Relaxed surfaces of SiCo5 (P-3m1)

Miller indices refer to the conventional cell with roughly a = 4.0 Å, c = 4.8 Å. A slab's termination, or an adsorbate's site, needn't be the most stable one. Unless it was free, the lattice is the bulk crystal's, which may come from another functional.

A (01-12) slab (30 Co and 6 Si atoms, net moment 52.5 μB), relaxed in r2SCAN with the first 12 atoms held:
36
Lattice="3.9418 0 0 0 8.3712 0 0 0 23.971" pbc="T T F"
Co 0 0.012 10.963
Co 1.971 1.383 10.998
Co 0 2.753 11.032
Co 1.971 4.2 10.961
Si 0 5.568 10.998
Co 1.971 6.937 11.035
Co 1.971 2.796 12.939
Co 0 6.984 12.936
Co 0 1.35 13.01
Co 0 4.167 12.973
Co 1.971 5.538 13.008
Si 1.971 8.353 12.973
Si 0 0.03 7.022
Co 1.971 1.396 7.125
Co 0 2.759 7.069
Co 1.971 4.142 7.115
Co 0 5.589 7.091
Co 1.971 7 7.067
Co 1.971 5.595 8.946
Co 0 1.4 9.02
Si 1.971 2.77 9.02
Co 0 6.967 9.045
Co 1.971 8.342 9.038
Co 0 4.158 9.051
Co 1.971 1.392 14.92
Co 0 5.579 14.933
Co 1.971 6.954 14.926
Si 0 2.78 14.951
Co 1.971 4.149 14.951
Co 0 8.326 15.025
Co 0 4.154 16.846
Co 0 1.407 16.856
Co 1.971 2.79 16.902
Si 1.971 5.519 16.949
Co 0 6.92 16.904
Co 1.971 8.332 16.88

A (11-20) slab (30 Co and 6 Si atoms, net moment 52.4 μB), relaxed in r2SCAN with the first 12 atoms held:
36
Lattice="4.844 0 0 0 6.8274 0 0 0 23.8746" pbc="T T F"
Si 0 0 10.952
Co 2.422 0 10.952
Co 1.657 2.276 10.952
Co 4.082 2.276 10.952
Co 0.762 4.552 10.952
Co 3.187 4.552 10.952
Co 0.762 1.138 12.923
Co 3.187 1.138 12.923
Si 0 3.414 12.923
Co 2.422 3.414 12.923
Co 1.657 5.69 12.923
Co 4.082 5.69 12.923
Si 0 0 6.979
Co 1.598 2.266 7.048
Co 3.246 4.562 7.048
Co 2.422 0 7.051
Co 4.059 2.274 7.064
Co 0.785 4.554 7.064
Co 0.767 1.129 9.002
Co 3.185 1.14 8.96
Si 0 3.414 8.969
Co 2.422 3.414 8.968
Co 1.659 5.688 8.96
Co 4.077 5.699 9.002
Si 0 0 14.906
Co 2.422 0 14.906
Co 1.659 2.274 14.914
Co 4.077 2.285 14.873
Co 0.767 4.542 14.873
Co 3.185 4.554 14.914
Co 0.785 1.14 16.81
Co 3.246 1.148 16.826
Co 2.422 3.414 16.823
Co 1.598 5.68 16.826
Co 4.059 5.688 16.81
Si 0 3.414 16.895

A (0001) slab (15 Co and 3 Si atoms, net moment 25.8 μB), relaxed in r2SCAN with the first 6 atoms held:
18
Lattice="3.9418 0 0 -1.9709 3.4137 0 0 0 27.6567" pbc="T T F"
Co 1.971 1.138 11.854
Co 0 0 12.619
Co 0 2.276 13.384
Co 1.971 1.138 14.279
Si 0 0 15.041
Co 0 2.276 15.803
Co 1.971 1.138 7.14
Co 0 0 7.931
Co 0 2.276 8.409
Co 1.971 1.138 9.446
Si 0 0 10.259
Co 0 2.276 10.923
Co 1.971 1.138 16.73
Co 0 0 17.437
Co 0 2.276 18.227
Co 1.971 1.138 19.15
Si 0 0 19.85
Co 0 2.276 20.483

A (10-10) slab (20 Co and 4 Si atoms, net moment 35 μB), relaxed in r2SCAN with the first 8 atoms held:
24
Lattice="3.9418 0 0 0 4.844 0 0 0 26.537" pbc="T T F"
Si 0 0 11.562
Co 0 2.422 11.562
Co 1.971 0.762 12.7
Co 1.971 3.187 12.7
Co 0 1.657 13.837
Co 0 4.082 13.837
Si 1.971 0 14.975
Co 1.971 2.422 14.975
Co 0 1.571 7.145
Co 0 3.98 7.198
Si 1.971 0.146 8.025
Co 1.971 2.572 8.048
Co 0 0.747 9.334
Co 0 3.156 9.343
Co 1.971 1.707 10.356
Co 1.971 4.12 10.399
Co 0 0.724 16.138
Co 0 3.137 16.181
Co 1.971 1.688 17.193
Co 1.971 4.097 17.203
Co 0 2.272 18.489
Si 0 4.698 18.512
Co 1.971 0.864 19.339
Co 1.971 3.273 19.392
